Relaxed structures from a DFT study of these cases:
- the reaction O-H* + RuO4 → O* and (RuO4·H)* on TiN(111), with a full layer of O in the places of the next N, and H on one O in three
- RuO4 adsorbed on TiN(111), with a full layer of O in the places of the next N, and H on one O in three

They can include metastable forms and reference structures, such as a clean host or a free molecule. Learned potentials proposed many of the starting structures, and made any amorphous part.

A slab (H4N36O28RuTi48), relaxed in r2SCAN+rVV10 with the first 48 atoms held:
117
Lattice="10.3475 0 0 -5.1737 8.9612 0 0 0 27.5" pbc="T T F"
O 1.725 0 6
O 6.898 0 6
O -0.862 1.494 6
O 4.312 1.494 6
O 1.725 2.987 6
O 6.898 2.987 6
O -0.862 4.481 6
O 4.312 4.481 6
O -3.449 5.974 6
O 1.725 5.974 6
O -0.862 7.468 6
O 4.312 7.468 6
Ti 3.449 0 6.95
Ti 8.623 0 6.95
Ti 0.862 1.494 6.95
Ti 6.036 1.494 6.95
Ti -1.725 2.987 6.95
Ti 3.449 2.987 6.95
Ti 0.862 4.481 6.95
Ti 6.036 4.481 6.95
Ti -1.725 5.974 6.95
Ti 3.449 5.974 6.95
Ti -4.312 7.468 6.95
Ti 0.862 7.468 6.95
N 0 0 8.17
N 5.174 0 8.17
N 2.587 1.494 8.17
N 7.761 1.494 8.17
N 0 2.987 8.17
N 5.174 2.987 8.17
N -2.587 4.481 8.17
N 2.587 4.481 8.17
N 0 5.974 8.17
N 5.174 5.974 8.17
N -2.587 7.468 8.17
N 2.587 7.468 8.17
Ti 1.725 0 9.389
Ti 6.898 0 9.389
Ti -0.862 1.494 9.389
Ti 4.312 1.494 9.389
Ti 1.725 2.987 9.389
Ti 6.898 2.987 9.389
Ti -0.862 4.481 9.389
Ti 4.312 4.481 9.389
Ti -3.449 5.974 9.389
Ti 1.725 5.974 9.389
Ti -0.862 7.468 9.389
Ti 4.312 7.468 9.389
N 8.62 0.002 10.618
N 0.868 1.479 10.592
N 6.041 1.515 10.599
N -1.723 2.992 10.616
N 3.454 2.99 10.617
N 0.858 4.481 10.613
N 6.039 4.483 10.619
N -1.727 5.974 10.607
N 3.432 5.981 10.598
N -4.304 7.464 10.614
N 0.861 7.466 10.615
N -1.726 8.951 10.611
Ti 5.192 0.043 11.794
Ti 2.582 1.477 11.819
Ti 7.748 1.513 11.837
Ti 0.028 2.943 11.803
Ti 2.581 4.498 11.828
Ti 5.126 5.981 11.807
Ti -5.156 8.952 11.826
Ti 5.189 3 11.857
Ti -2.563 4.521 11.879
Ti -0.05 5.973 11.864
Ti -2.559 7.416 11.88
Ti 2.577 7.466 11.854
N -0.834 4.426 13.011
N 6.874 5.992 13.045
N -0.865 7.503 13.029
N 1.72 0.006 13.055
N -0.851 1.495 13.065
N 4.325 1.507 13.058
N 1.712 2.971 13.052
N 6.898 2.993 13.077
N 4.321 4.48 13.072
N 1.726 5.973 13.058
N 4.292 7.463 13.07
N 1.729 8.958 13.061
Ti 3.5 0.043 14.178
Ti -1.726 3.03 14.237
Ti 3.365 2.987 14.248
Ti 0.834 4.488 14.208
Ti 6.102 4.567 14.208
Ti 5.974 7.448 14.189
Ti 0.778 7.47 14.177
Ti 8.658 0.052 14.28
Ti 6.09 1.411 14.286
Ti 3.491 5.899 14.305
Ti 0.846 1.52 14.377
O 0.023 0.002 15.25
O 2.579 1.473 15.241
O 7.764 1.496 15.239
O 2.58 4.477 15.227
O -0.016 8.96 15.239
O -0.002 2.997 15.256
O 0.021 5.958 15.304
O 5.181 5.986 15.255
O 5.172 2.986 15.365
O 7.757 4.45 15.401
O 2.561 7.453 15.356
O -2.646 7.581 15.58
Ti -1.642 5.909 16
H 5.157 3.004 16.33
H 2.286 7.393 16.318
H -2.935 8.119 16.334
H 0.112 3.966 17.565
O -1.287 5.869 17.713
O 1.439 7.228 17.722
O 0.854 4.38 18.037
Ru 0.422 6.124 18.579
O 0.236 6.218 20.24

A slab (H4N36O28RuTi48), relaxed in r2SCAN+rVV10 with the first 48 atoms held:
117
Lattice="10.3475 0 0 -5.1737 8.9612 0 0 0 27.5" pbc="T T F"
O 1.725 0 6
O 6.898 0 6
O -0.862 1.494 6
O 4.312 1.494 6
O 1.725 2.987 6
O 6.898 2.987 6
O -0.862 4.481 6
O 4.312 4.481 6
O -3.449 5.974 6
O 1.725 5.974 6
O -0.862 7.468 6
O 4.312 7.468 6
Ti 3.449 0 6.95
Ti 8.623 0 6.95
Ti 0.862 1.494 6.95
Ti 6.036 1.494 6.95
Ti -1.725 2.987 6.95
Ti 3.449 2.987 6.95
Ti 0.862 4.481 6.95
Ti 6.036 4.481 6.95
Ti -1.725 5.974 6.95
Ti 3.449 5.974 6.95
Ti -4.312 7.468 6.95
Ti 0.862 7.468 6.95
N 0 0 8.17
N 5.174 0 8.17
N 2.587 1.494 8.17
N 7.761 1.494 8.17
N 0 2.987 8.17
N 5.174 2.987 8.17
N -2.587 4.481 8.17
N 2.587 4.481 8.17
N 0 5.974 8.17
N 5.174 5.974 8.17
N -2.587 7.468 8.17
N 2.587 7.468 8.17
Ti 1.725 0 9.389
Ti 6.898 0 9.389
Ti -0.862 1.494 9.389
Ti 4.312 1.494 9.389
Ti 1.725 2.987 9.389
Ti 6.898 2.987 9.389
Ti -0.862 4.481 9.389
Ti 4.312 4.481 9.389
Ti -3.449 5.974 9.389
Ti 1.725 5.974 9.389
Ti -0.862 7.468 9.389
Ti 4.312 7.468 9.389
N 0.862 1.489 10.614
N 6.032 1.502 10.616
N -1.711 2.973 10.6
N 3.465 3.007 10.602
N 0.863 4.476 10.618
N 6.036 4.487 10.618
N -1.732 5.978 10.614
N 3.452 5.981 10.617
N -4.305 7.465 10.609
N 0.845 7.465 10.596
N -1.732 8.956 10.61
N 3.451 8.952 10.614
Ti 2.617 1.535 11.783
Ti 7.774 1.481 11.827
Ti -2.556 4.438 11.795
Ti 2.604 4.494 11.846
Ti -0.015 5.973 11.832
Ti 2.528 7.468 11.81
Ti -0.01 8.958 11.825
Ti 0.006 2.969 11.852
Ti 5.18 3.016 11.858
Ti 5.19 6.02 11.882
Ti -2.63 7.466 11.892
Ti 5.193 8.913 11.863
N 1.758 0.033 13.013
N -3.419 5.942 13.033
N 4.247 7.464 13.012
N -0.858 1.503 13.052
N 4.31 1.504 13.063
N 1.717 2.993 13.066
N 6.888 2.991 13.074
N -0.86 4.467 13.075
N 4.326 4.477 13.075
N 1.726 5.985 13.076
N -0.871 7.465 13.057
N 1.722 8.943 13.059
Ti 3.426 0.037 14.212
Ti 8.68 0.017 14.181
Ti 0.909 1.402 14.191
Ti 6.07 4.608 14.235
Ti -1.743 5.935 14.225
Ti 3.529 5.96 14.227
Ti 6.073 1.409 14.257
Ti 3.356 2.983 14.274
Ti 8.532 2.992 14.286
Ti 0.893 4.555 14.289
Ti 0.784 7.466 14.278
O 2.584 1.485 15.238
O 7.76 1.479 15.227
O 2.588 4.486 15.237
O -0.023 8.959 15.244
O 0.004 0.035 15.264
O -2.586 4.483 15.255
O -0.017 5.978 15.253
O -0.005 2.955 15.372
O 5.175 2.981 15.363
O 5.178 5.935 15.386
O 2.595 7.48 15.371
O -2.552 7.45 15.477
H -0.012 2.754 16.33
H 5.185 2.98 16.327
H -2.07 7.538 16.316
Ti 5.692 7.548 16.288
H 2.789 7.555 16.33
O 4.286 7.716 17.461
O -3.678 8.167 17.719
O -0.176 1.621 18.005
Ru 0.01 0.031 18.602
O 5.088 8.582 20.225

A slab (H4N36O28RuTi48), relaxed in r2SCAN+rVV10 with the first 48 atoms held:
117
Lattice="10.3475 0 0 -5.1737 8.9612 0 0 0 27.5" pbc="T T F"
O 1.725 0 6
O 6.898 0 6
O -0.862 1.494 6
O 4.312 1.494 6
O 1.725 2.987 6
O 6.898 2.987 6
O -0.862 4.481 6
O 4.312 4.481 6
O -3.449 5.974 6
O 1.725 5.974 6
O -0.862 7.468 6
O 4.312 7.468 6
Ti 3.449 0 6.95
Ti 8.623 0 6.95
Ti 0.862 1.494 6.95
Ti 6.036 1.494 6.95
Ti -1.725 2.987 6.95
Ti 3.449 2.987 6.95
Ti 0.862 4.481 6.95
Ti 6.036 4.481 6.95
Ti -1.725 5.974 6.95
Ti 3.449 5.974 6.95
Ti -4.312 7.468 6.95
Ti 0.862 7.468 6.95
N 0 0 8.17
N 5.174 0 8.17
N 2.587 1.494 8.17
N 7.761 1.494 8.17
N 0 2.987 8.17
N 5.174 2.987 8.17
N -2.587 4.481 8.17
N 2.587 4.481 8.17
N 0 5.974 8.17
N 5.174 5.974 8.17
N -2.587 7.468 8.17
N 2.587 7.468 8.17
Ti 1.725 0 9.389
Ti 6.898 0 9.389
Ti -0.862 1.494 9.389
Ti 4.312 1.494 9.389
Ti 1.725 2.987 9.389
Ti 6.898 2.987 9.389
Ti -0.862 4.481 9.389
Ti 4.312 4.481 9.389
Ti -3.449 5.974 9.389
Ti 1.725 5.974 9.389
Ti -0.862 7.468 9.389
Ti 4.312 7.468 9.389
N 0.874 1.483 10.6
N 6.042 1.503 10.607
N -1.707 3.01 10.606
N 3.466 2.973 10.604
N 0.857 4.486 10.624
N 6.042 4.48 10.615
N -1.718 5.977 10.621
N 3.423 5.98 10.601
N 0.856 7.458 10.62
N 6.032 7.463 10.596
N -1.723 8.957 10.603
N 3.443 8.958 10.613
Ti 5.225 -0.001 11.836
Ti 2.61 1.479 11.837
Ti 7.795 1.544 11.801
Ti 0.036 2.956 11.819
Ti 2.6 4.45 11.8
Ti 5.117 5.975 11.784
Ti 5.175 8.942 11.816
Ti 5.199 2.989 11.861
Ti -2.539 4.51 11.885
Ti -0.044 6.032 11.935
Ti -2.619 7.421 11.853
Ti 2.527 7.456 11.889
N -0.909 7.542 12.934
N 6.944 0.022 13.03
N 6.839 5.967 13.015
N 4.314 7.453 13.045
N -3.433 8.937 13.05
N -0.842 1.508 13.055
N 4.324 1.477 13.07
N 1.708 2.994 13.073
N 6.898 2.978 13.061
N -0.835 4.448 13.055
N 4.312 4.453 13.058
N 1.736 5.964 13.063
Ti 8.654 0.072 14.181
Ti 6.092 1.382 14.207
Ti 8.555 3.01 14.233
Ti 0.872 4.577 14.186
Ti 6.081 4.557 14.201
Ti 3.493 5.886 14.204
Ti -1.658 8.863 14.197
Ti 0.913 1.391 14.265
Ti 3.349 2.958 14.285
Ti -4.281 7.432 14.259
O 2.59 1.474 15.222
O 7.775 1.466 15.234
O 2.592 4.483 15.237
O 5.176 8.94 15.231
O 5.165 2.959 15.343
O 5.18 5.981 15.25
O -2.604 7.48 15.339
O 0.018 8.938 15.326
O 0.007 2.979 15.371
O 7.685 4.381 15.415
O 0.016 5.937 15.494
O 2.813 7.472 15.599
Ti -1.829 5.926 15.997
Ti 0.9 7.502 16.064
H 0.04 2.945 16.333
H 5.189 2.941 16.307
H 3.477 7.473 16.307
O -1.747 6.096 17.72
O 0.651 7.496 17.748
H -2.518 8.933 17.799
O 3.599 0.031 18.004
Ru -0.963 7.433 18.916
O -0.976 7.271 20.55

A slab (H4N36O28RuTi48), relaxed in r2SCAN+rVV10 with the first 48 atoms held:
117
Lattice="10.3475 0 0 -5.1737 8.9612 0 0 0 27.5" pbc="T T F"
O 1.725 0 6
O 6.898 0 6
O -0.862 1.494 6
O 4.312 1.494 6
O 1.725 2.987 6
O 6.898 2.987 6
O -0.862 4.481 6
O 4.312 4.481 6
O -3.449 5.974 6
O 1.725 5.974 6
O -0.862 7.468 6
O 4.312 7.468 6
Ti 3.449 0 6.95
Ti 8.623 0 6.95
Ti 0.862 1.494 6.95
Ti 6.036 1.494 6.95
Ti -1.725 2.987 6.95
Ti 3.449 2.987 6.95
Ti 0.862 4.481 6.95
Ti 6.036 4.481 6.95
Ti -1.725 5.974 6.95
Ti 3.449 5.974 6.95
Ti -4.312 7.468 6.95
Ti 0.862 7.468 6.95
N 0 0 8.17
N 5.174 0 8.17
N 2.587 1.494 8.17
N 7.761 1.494 8.17
N 0 2.987 8.17
N 5.174 2.987 8.17
N -2.587 4.481 8.17
N 2.587 4.481 8.17
N 0 5.974 8.17
N 5.174 5.974 8.17
N -2.587 7.468 8.17
N 2.587 7.468 8.17
Ti 1.725 0 9.389
Ti 6.898 0 9.389
Ti -0.862 1.494 9.389
Ti 4.312 1.494 9.389
Ti 1.725 2.987 9.389
Ti 6.898 2.987 9.389
Ti -0.862 4.481 9.389
Ti 4.312 4.481 9.389
Ti -3.449 5.974 9.389
Ti 1.725 5.974 9.389
Ti -0.862 7.468 9.389
Ti 4.312 7.468 9.389
N 0.856 1.498 10.616
N 6.045 1.487 10.618
N -1.718 2.982 10.618
N 3.459 2.986 10.618
N 0.869 4.498 10.599
N 6.043 4.457 10.601
N -1.729 5.978 10.619
N 3.447 5.983 10.609
N 0.867 7.472 10.612
N 6.028 7.473 10.613
N -1.743 8.956 10.601
N 3.444 8.958 10.608
Ti 2.574 1.488 11.835
Ti 0.03 3.039 11.812
Ti 2.594 4.492 11.828
Ti 7.76 4.459 11.843
Ti 5.194 5.928 11.782
Ti 0.003 5.992 11.833
Ti -2.621 7.478 11.846
Ti -0.052 8.959 11.799
Ti 10.296 0.018 11.862
Ti 7.798 1.461 11.88
Ti 5.206 2.959 11.854
Ti 2.604 7.503 11.891
N -0.835 1.548 13.023
N 4.327 7.418 13.004
N 1.678 8.954 13.025
N 4.319 1.498 13.076
N 1.709 2.994 13.061
N 6.89 2.982 13.073
N -0.856 4.472 13.073
N 4.322 4.477 13.063
N -3.441 5.979 13.061
N 1.73 5.985 13.052
N -0.871 7.475 13.077
N -3.443 8.957 13.055
Ti 0.853 1.428 14.196
Ti 6.109 1.407 14.215
Ti 8.563 2.936 14.226
Ti 5.94 7.475 14.177
Ti 3.515 0.06 14.303
Ti 3.362 2.991 14.255
Ti 0.91 4.56 14.257
Ti 6.064 4.575 14.277
Ti -1.679 5.917 14.286
Ti 3.459 6.004 14.252
Ti 0.891 7.489 14.263
O 2.58 1.493 15.23
O 2.597 4.481 15.236
O 7.758 4.48 15.236
O -0.003 5.978 15.242
O 5.165 5.99 15.24
O 0.019 -0.001 15.305
O 0.015 8.956 15.263
O 7.748 1.514 15.409
O 0.008 2.988 15.38
O 5.172 2.992 15.364
O 2.572 7.419 15.378
O -2.616 7.476 15.351
Ti 3.474 8.937 15.96
H 0.046 3.018 16.343
H 5.164 2.998 16.329
H -2.887 7.51 16.309
O -3.754 7.679 17.746
O 3.783 8.787 17.695
H 3.269 6.556 17.756
O 4.068 6.265 18.229
Ru 5.118 7.768 18.629
O 5.078 8.143 20.26

A slab (H4N36O28RuTi48), relaxed in r2SCAN+rVV10 with the first 48 atoms held:
117
Lattice="10.3475 0 0 -5.1737 8.9612 0 0 0 27.5" pbc="T T F"
O 1.725 0 6
O 6.898 0 6
O -0.862 1.494 6
O 4.312 1.494 6
O 1.725 2.987 6
O 6.898 2.987 6
O -0.862 4.481 6
O 4.312 4.481 6
O -3.449 5.974 6
O 1.725 5.974 6
O -0.862 7.468 6
O 4.312 7.468 6
Ti 3.449 0 6.95
Ti 8.623 0 6.95
Ti 0.862 1.494 6.95
Ti 6.036 1.494 6.95
Ti -1.725 2.987 6.95
Ti 3.449 2.987 6.95
Ti 0.862 4.481 6.95
Ti 6.036 4.481 6.95
Ti -1.725 5.974 6.95
Ti 3.449 5.974 6.95
Ti -4.312 7.468 6.95
Ti 0.862 7.468 6.95
N 0 0 8.17
N 5.174 0 8.17
N 2.587 1.494 8.17
N 7.761 1.494 8.17
N 0 2.987 8.17
N 5.174 2.987 8.17
N -2.587 4.481 8.17
N 2.587 4.481 8.17
N 0 5.974 8.17
N 5.174 5.974 8.17
N -2.587 7.468 8.17
N 2.587 7.468 8.17
Ti 1.725 0 9.389
Ti 6.898 0 9.389
Ti -0.862 1.494 9.389
Ti 4.312 1.494 9.389
Ti 1.725 2.987 9.389
Ti 6.898 2.987 9.389
Ti -0.862 4.481 9.389
Ti 4.312 4.481 9.389
Ti -3.449 5.974 9.389
Ti 1.725 5.974 9.389
Ti -0.862 7.468 9.389
Ti 4.312 7.468 9.389
N 3.461 0.014 10.599
N 0.857 1.501 10.618
N 6.038 1.5 10.613
N 3.458 2.99 10.609
N 8.614 2.991 10.618
N 0.839 4.475 10.601
N 6.036 4.474 10.608
N -1.732 5.977 10.618
N 3.458 5.97 10.613
N -4.304 7.464 10.616
N 0.868 7.466 10.619
N 3.454 8.942 10.602
Ti 5.187 0.012 11.833
Ti 7.785 1.447 11.8
Ti 2.592 1.505 11.827
Ti 2.537 4.475 11.782
Ti -0.018 5.963 11.843
Ti 2.612 7.443 11.848
Ti -2.557 7.519 11.813
Ti 5.175 8.946 11.835
Ti -0.04 3.001 11.855
Ti 5.195 3.019 11.891
Ti 7.714 4.497 11.88
Ti 5.214 5.939 11.863
N 6.915 2.943 13.025
N 4.26 4.469 13.004
N -3.416 6.025 13.023
N -0.863 1.502 13.077
N 4.318 1.503 13.052
N 1.717 2.994 13.063
N -0.863 4.47 13.074
N 1.725 5.983 13.061
N -0.873 7.468 13.074
N 4.304 7.471 13.056
N -3.435 8.951 13.061
N 1.735 8.957 13.077
Ti 8.512 3.007 14.217
Ti -1.739 5.897 14.226
Ti 3.503 5.894 14.178
Ti 5.983 7.426 14.196
Ti 3.494 0.082 14.258
Ti 8.642 0.086 14.304
Ti 0.909 1.42 14.255
Ti 6.04 1.528 14.263
Ti 3.47 3.011 14.251
Ti 0.93 4.552 14.276
Ti 0.789 7.478 14.285
O 5.178 -0.001 15.241
O 2.581 1.503 15.236
O 2.604 4.48 15.239
O 0.001 5.97 15.236
O -5.17 8.955 15.231
O 7.748 1.503 15.264
O 5.164 5.99 15.304
O 5.139 2.95 15.378
O 0.009 2.989 15.365
O -2.564 4.479 15.409
O 2.607 7.447 15.351
O -2.592 7.474 15.379
Ti 6.002 4.489 15.959
H 0.033 2.991 16.33
H 2.768 7.226 16.309
H -2.594 7.519 16.343
O 5.72 4.685 17.695
O 3.352 6.544 17.74
H 4.061 3.116 17.77
O 3.407 3.655 18.246
Ru 4.172 5.324 18.634
O 4.513 5.489 20.264

A slab (H4N36O28RuTi48), relaxed in r2SCAN+rVV10 with the first 48 atoms held:
117
Lattice="10.3475 0 0 -5.1737 8.9612 0 0 0 27.5" pbc="T T F"
O 1.725 0 6
O 6.898 0 6
O -0.862 1.494 6
O 4.312 1.494 6
O 1.725 2.987 6
O 6.898 2.987 6
O -0.862 4.481 6
O 4.312 4.481 6
O -3.449 5.974 6
O 1.725 5.974 6
O -0.862 7.468 6
O 4.312 7.468 6
Ti 3.449 0 6.95
Ti 8.623 0 6.95
Ti 0.862 1.494 6.95
Ti 6.036 1.494 6.95
Ti -1.725 2.987 6.95
Ti 3.449 2.987 6.95
Ti 0.862 4.481 6.95
Ti 6.036 4.481 6.95
Ti -1.725 5.974 6.95
Ti 3.449 5.974 6.95
Ti -4.312 7.468 6.95
Ti 0.862 7.468 6.95
N 0 0 8.17
N 5.174 0 8.17
N 2.587 1.494 8.17
N 7.761 1.494 8.17
N 0 2.987 8.17
N 5.174 2.987 8.17
N -2.587 4.481 8.17
N 2.587 4.481 8.17
N 0 5.974 8.17
N 5.174 5.974 8.17
N -2.587 7.468 8.17
N 2.587 7.468 8.17
Ti 1.725 0 9.389
Ti 6.898 0 9.389
Ti -0.862 1.494 9.389
Ti 4.312 1.494 9.389
Ti 1.725 2.987 9.389
Ti 6.898 2.987 9.389
Ti -0.862 4.481 9.389
Ti 4.312 4.481 9.389
Ti -3.449 5.974 9.389
Ti 1.725 5.974 9.389
Ti -0.862 7.468 9.389
Ti 4.312 7.468 9.389
N 0.858 1.496 10.611
N 6.034 1.499 10.61
N -1.72 2.989 10.613
N 3.453 2.987 10.611
N 0.862 4.476 10.613
N 6.034 4.48 10.613
N -1.728 5.976 10.611
N 3.45 5.976 10.615
N -4.31 7.466 10.615
N 0.868 7.466 10.609
N -1.729 8.957 10.609
N 3.447 8.956 10.61
Ti 2.582 1.493 11.825
Ti 7.762 1.495 11.826
Ti 0.001 2.987 11.844
Ti 5.176 2.99 11.845
Ti -2.588 4.481 11.836
Ti 2.589 4.478 11.837
Ti 0 5.971 11.823
Ti 5.173 5.973 11.847
Ti -2.59 7.467 11.843
Ti 2.589 7.466 11.844
Ti 0 8.96 11.812
Ti 5.171 8.959 11.835
N -0.857 1.501 13.067
N 4.313 1.506 13.051
N 1.713 2.987 13.067
N 6.886 2.991 13.063
N -0.858 4.47 13.066
N 4.316 4.475 13.08
N -3.447 5.98 13.079
N 1.734 5.98 13.062
N -0.876 7.463 13.051
N 4.304 7.465 13.079
N -3.449 8.947 13.063
N 1.734 8.952 13.051
Ti 3.48 0.061 14.234
Ti 6.073 1.435 14.232
Ti 0.792 7.463 14.231
Ti 8.66 0.051 14.265
Ti 0.909 1.429 14.252
Ti 3.384 2.994 14.263
Ti 8.545 2.974 14.251
Ti 6.067 4.532 14.285
Ti 0.893 4.551 14.251
Ti -1.698 5.912 14.265
Ti 3.479 5.92 14.286
Ti 5.974 7.467 14.284
O 2.594 1.487 15.246
O 7.753 1.486 15.246
O -0.002 5.981 15.246
O -0.002 8.958 15.226
O -0.001 0.008 15.255
O -2.579 4.473 15.255
O 2.576 4.475 15.255
O 5.173 5.972 15.263
O 0 2.986 15.382
O 5.167 2.958 15.365
O -2.561 7.474 15.364
O 2.564 7.486 15.365
H 5.184 2.661 16.316
H 0 2.988 16.347
H -2.314 7.637 16.316
H 2.297 7.62 16.317
O 5.289 1.64 17.622
O 1.365 8.036 17.625
O -1.479 8.239 17.623
Ru 0.001 8.959 18.138
O 5.174 0 19.827

A slab (H4N36O28RuTi48), relaxed in r2SCAN+rVV10 with the first 48 atoms held:
117
Lattice="10.3475 0 0 -5.1737 8.9612 0 0 0 27.5" pbc="T T F"
O 1.725 0 6
O 6.898 0 6
O -0.862 1.494 6
O 4.312 1.494 6
O 1.725 2.987 6
O 6.898 2.987 6
O -0.862 4.481 6
O 4.312 4.481 6
O -3.449 5.974 6
O 1.725 5.974 6
O -0.862 7.468 6
O 4.312 7.468 6
Ti 3.449 0 6.95
Ti 8.623 0 6.95
Ti 0.862 1.494 6.95
Ti 6.036 1.494 6.95
Ti -1.725 2.987 6.95
Ti 3.449 2.987 6.95
Ti 0.862 4.481 6.95
Ti 6.036 4.481 6.95
Ti -1.725 5.974 6.95
Ti 3.449 5.974 6.95
Ti -4.312 7.468 6.95
Ti 0.862 7.468 6.95
N 0 0 8.17
N 5.174 0 8.17
N 2.587 1.494 8.17
N 7.761 1.494 8.17
N 0 2.987 8.17
N 5.174 2.987 8.17
N -2.587 4.481 8.17
N 2.587 4.481 8.17
N 0 5.974 8.17
N 5.174 5.974 8.17
N -2.587 7.468 8.17
N 2.587 7.468 8.17
Ti 1.725 0 9.389
Ti 6.898 0 9.389
Ti -0.862 1.494 9.389
Ti 4.312 1.494 9.389
Ti 1.725 2.987 9.389
Ti 6.898 2.987 9.389
Ti -0.862 4.481 9.389
Ti 4.312 4.481 9.389
Ti -3.449 5.974 9.389
Ti 1.725 5.974 9.389
Ti -0.862 7.468 9.389
Ti 4.312 7.468 9.389
N 0.861 1.491 10.615
N 6.036 1.499 10.617
N -1.71 2.976 10.598
N 3.465 3.002 10.599
N 0.866 4.479 10.618
N 6.036 4.485 10.619
N -1.732 5.979 10.614
N 3.453 5.978 10.616
N -4.31 7.466 10.607
N 0.847 7.465 10.592
N -1.733 8.955 10.611
N 3.452 8.957 10.613
Ti 2.615 1.531 11.795
Ti 7.779 1.497 11.828
Ti -2.557 4.442 11.807
Ti 2.61 4.479 11.837
Ti -0.017 5.985 11.826
Ti 2.534 7.47 11.803
Ti -0.012 8.949 11.819
Ti 0.004 2.978 11.854
Ti 5.177 3.007 11.857
Ti 5.197 6.015 11.878
Ti -2.646 7.466 11.88
Ti 5.198 8.918 11.864
N 1.756 0.015 13.029
N -3.422 5.962 13.045
N 4.25 7.464 13.011
N 4.316 1.512 13.058
N 9.483 1.494 13.058
N 1.72 2.989 13.061
N 6.893 2.995 13.073
N -0.856 4.461 13.07
N 4.316 4.483 13.076
N 1.72 5.984 13.065
N -0.855 7.466 13.055
N 1.717 8.942 13.052
Ti 3.461 0.065 14.178
Ti 0.907 1.421 14.177
Ti 6.078 1.421 14.248
Ti 6.078 4.58 14.208
Ti -1.71 5.91 14.189
Ti 3.487 5.995 14.237
Ti 3.469 8.941 14.208
Ti 3.351 2.992 14.286
Ti 8.537 2.985 14.305
Ti 0.89 4.537 14.28
Ti 0.894 7.467 14.378
O 2.594 1.479 15.239
O 7.76 1.486 15.228
O 2.587 4.485 15.239
O -0.01 5.995 15.25
O -0.014 8.944 15.242
O 10.322 0.012 15.306
O -2.58 4.493 15.255
O 2.596 7.471 15.256
O 0.001 2.957 15.356
O 5.174 2.986 15.366
O 5.149 5.955 15.4
O -2.459 7.473 15.579
Ti 5.938 7.506 15.997
H 0.086 2.691 16.318
H 5.197 2.985 16.33
H -1.851 7.492 16.335
H 3.389 8.05 17.586
O 0.377 1.868 17.727
O 5.734 7.789 17.711
O 3.377 8.894 18.069
Ru -0.064 0.435 18.585
O 0.129 0.318 20.244

A slab (H4N36O28RuTi48, net moment 0.8 μB), relaxed in r2SCAN+rVV10 with the first 48 atoms held:
117
Lattice="10.3475 0 0 -5.1737 8.9612 0 0 0 27.5" pbc="T T F"
O 1.725 0 6
O 6.898 0 6
O -0.862 1.494 6
O 4.312 1.494 6
O 1.725 2.987 6
O 6.898 2.987 6
O -0.862 4.481 6
O 4.312 4.481 6
O -3.449 5.974 6
O 1.725 5.974 6
O -0.862 7.468 6
O 4.312 7.468 6
Ti 3.449 0 6.95
Ti 8.623 0 6.95
Ti 0.862 1.494 6.95
Ti 6.036 1.494 6.95
Ti -1.725 2.987 6.95
Ti 3.449 2.987 6.95
Ti 0.862 4.481 6.95
Ti 6.036 4.481 6.95
Ti -1.725 5.974 6.95
Ti 3.449 5.974 6.95
Ti -4.312 7.468 6.95
Ti 0.862 7.468 6.95
N 0 0 8.17
N 5.174 0 8.17
N 2.587 1.494 8.17
N 7.761 1.494 8.17
N 0 2.987 8.17
N 5.174 2.987 8.17
N -2.587 4.481 8.17
N 2.587 4.481 8.17
N 0 5.974 8.17
N 5.174 5.974 8.17
N -2.587 7.468 8.17
N 2.587 7.468 8.17
Ti 1.725 0 9.389
Ti 6.898 0 9.389
Ti -0.862 1.494 9.389
Ti 4.312 1.494 9.389
Ti 1.725 2.987 9.389
Ti 6.898 2.987 9.389
Ti -0.862 4.481 9.389
Ti 4.312 4.481 9.389
Ti -3.449 5.974 9.389
Ti 1.725 5.974 9.389
Ti -0.862 7.468 9.389
Ti 4.312 7.468 9.389
N 0.862 1.489 10.613
N 6.032 1.502 10.616
N -1.711 2.973 10.601
N 3.465 3.008 10.602
N 0.864 4.476 10.617
N 6.036 4.488 10.619
N -1.731 5.977 10.614
N 3.453 5.981 10.617
N -4.305 7.464 10.608
N 0.845 7.464 10.597
N -1.732 8.956 10.609
N 3.451 8.951 10.612
Ti 2.618 1.534 11.78
Ti 7.773 1.48 11.823
Ti 0.007 2.97 11.849
Ti -2.556 4.437 11.795
Ti 2.604 4.496 11.846
Ti -0.014 5.971 11.833
Ti 2.527 7.468 11.808
Ti -0.011 8.959 11.824
Ti 5.181 3.018 11.856
Ti 5.19 6.02 11.883
Ti -2.63 7.465 11.892
Ti 5.194 8.913 11.859
N 1.76 0.035 13.009
N -0.858 1.503 13.048
N -3.419 5.941 13.033
N 4.245 7.462 13.009
N 4.31 1.504 13.062
N 1.717 2.994 13.065
N 6.889 2.991 13.074
N -0.859 4.468 13.076
N 4.327 4.478 13.078
N 1.725 5.982 13.078
N -0.871 7.465 13.056
N 1.721 8.943 13.056
Ti 3.421 0.03 14.216
Ti 8.682 0.016 14.177
Ti 0.905 1.4 14.194
Ti 6.065 4.619 14.246
Ti -1.747 5.942 14.23
Ti 3.53 5.963 14.233
Ti 6.074 1.41 14.256
Ti 3.357 2.982 14.272
Ti 8.538 2.994 14.29
Ti 0.888 4.55 14.303
Ti 0.789 7.466 14.278
O 0.004 0.035 15.241
O 5.152 0 15.239
O 2.583 1.484 15.233
O 7.76 1.478 15.221
O 2.587 4.484 15.235
O -2.587 4.483 15.253
O -0.016 5.977 15.251
O -0.008 2.949 15.367
O 5.175 2.979 15.362
O 5.173 5.93 15.389
O 2.595 7.485 15.367
O -2.54 7.452 15.465
H -0.033 2.685 16.328
H 5.183 2.972 16.327
H -2.082 7.549 16.316
H 2.814 7.587 16.325
Ti 5.648 7.567 16.336
O 4.221 7.796 17.434
O -3.699 8.26 17.678
O -0.194 1.787 17.821
Ru -0.031 0.206 18.5
O 5.038 8.935 20.162
